Relaxed structures: Ge0.875Sn0.125/Ge on Ge0.9Sn0.1(110)

Each layer is strained to the substrate's lattice, and an alloy is one quasirandom cell.

A superlattice of the two layers (Ge120Sn8), relaxed in r2SCAN:
128
Lattice="8.1162 0 0 0 11.478 0 0 0 32.2471" pbc="T T T"
Ge 2.024 4.328 1.002
Ge 6.086 4.317 1.021
Ge 4.068 5.734 1.046
Ge 8.101 5.739 1.008
Ge 2.024 10.032 1.024
Ge 6.087 10.034 0.988
Ge 4.066 11.441 1.026
Ge 8.103 11.454 1.045
Ge 2.032 2.786 2.898
Ge 4.08 1.455 2.977
Ge 8.086 1.457 3.017
Ge 6.073 2.901 3.024
Ge 4.091 7.183 3.046
Ge 8.074 7.181 2.995
Ge 2.026 8.53 2.97
Ge 6.082 8.657 3.007
Ge 8.037 5.708 4.947
Ge 4.118 0.156 5.048
Sn 2.042 4.239 5.035
Ge 6.07 10.184 4.952
Ge 8.054 0.121 5.079
Ge 6.06 4.287 5.078
Ge 4.119 5.795 5.087
Sn 2.047 10.07 5.073
Sn 0.055 7.092 7.129
Sn 6.013 8.736 7.108
Ge 4.086 1.446 7.165
Ge 8.084 1.442 7.17
Ge 2.025 2.807 7.217
Ge 6.086 2.903 7.155
Ge 4.023 7.106 7.168
Ge 2.125 8.61 7.22
Ge 0 0.008 9.193
Ge 4.064 0.026 9.204
Ge 2.042 4.263 9.205
Ge 6.072 4.284 9.193
Ge 4.063 5.705 9.194
Ge 2.047 10.056 9.195
Ge 8.111 5.631 9.262
Ge 6.079 10.139 9.264
Ge 2.042 2.791 11.135
Ge 2.028 8.54 11.136
Ge 4.069 1.461 11.182
Ge 8.103 1.462 11.185
Ge 6.069 2.879 11.198
Ge 4.086 7.182 11.185
Ge 8.085 7.174 11.173
Ge 6.085 8.647 11.193
Ge 8.033 5.732 13.149
Ge 4.124 0.128 13.225
Ge 8.054 0.105 13.236
Sn 2.04 4.266 13.249
Ge 6.064 4.297 13.234
Ge 4.125 5.808 13.24
Ge 6.075 10.158 13.151
Sn 2.046 10.053 13.261
Ge 4.097 1.444 15.325
Ge 8.079 1.439 15.318
Ge 6.089 2.912 15.31
Sn 0.047 7.093 15.344
Ge 4.033 7.104 15.33
Sn 6.013 8.75 15.332
Ge 2.027 2.792 15.406
Ge 2.127 8.596 15.413
Ge 0.014 0.019 17.347
Ge 4.051 5.692 17.346
Ge 4.056 0.051 17.379
Ge 2.047 4.234 17.404
Ge 6.072 4.268 17.368
Ge 2.054 10.068 17.37
Ge 0.008 5.61 17.461
Ge 6.078 10.157 17.489
Ge 4.054 7.171 19.327
Ge 2.031 8.602 19.35
Ge 0.017 1.444 19.355
Ge 4.046 1.444 19.392
Ge 6.081 2.835 19.361
Ge 2.039 2.855 19.415
Ge 0.008 7.166 19.364
Ge 6.089 8.587 19.371
Ge 6.091 4.31 21.336
Ge 4.062 5.735 21.335
Ge -0.001 11.454 21.336
Ge 2.028 4.326 21.369
Ge 8.114 5.741 21.366
Ge 2.027 10.031 21.351
Ge 6.091 10.023 21.365
Ge 4.061 11.442 21.352
Ge 0 1.432 23.325
Ge 4.059 1.43 23.33
Ge 2.03 2.855 23.337
Ge 6.087 2.856 23.325
Ge 4.061 7.174 23.333
Ge 2.028 8.59 23.341
Ge 8.114 7.175 23.355
Ge 6.089 8.593 23.355
Ge 2.03 4.299 25.324
Ge 6.087 4.299 25.321
Ge 0 5.719 25.33
Ge 4.058 5.721 25.321
Ge 2.03 10.044 25.322
Ge 6.086 10.047 25.331
Ge 0 11.466 25.321
Ge 4.058 11.466 25.324
Ge -0.001 1.435 27.312
Ge 4.058 1.435 27.312
Ge 2.029 2.852 27.306
Ge 6.086 2.855 27.312
Ge 4.059 7.172 27.312
Ge 8.114 7.172 27.311
Ge 2.028 8.593 27.307
Ge 6.087 8.596 27.312
Ge 2.029 4.303 29.284
Ge 6.086 4.299 29.305
Ge 0 5.72 29.292
Ge 4.056 5.723 29.304
Ge 2.028 10.047 29.289
Ge 6.086 10.047 29.294
Ge 0 11.468 29.305
Ge 4.056 11.467 29.301
Ge 0.005 1.435 31.303
Ge 4.049 1.433 31.296
Ge 6.084 2.846 31.296
Ge 2.028 2.868 31.273
Ge 0.003 7.176 31.268
Ge 4.052 7.176 31.294
Ge 2.026 8.602 31.273
Ge 6.087 8.583 31.264
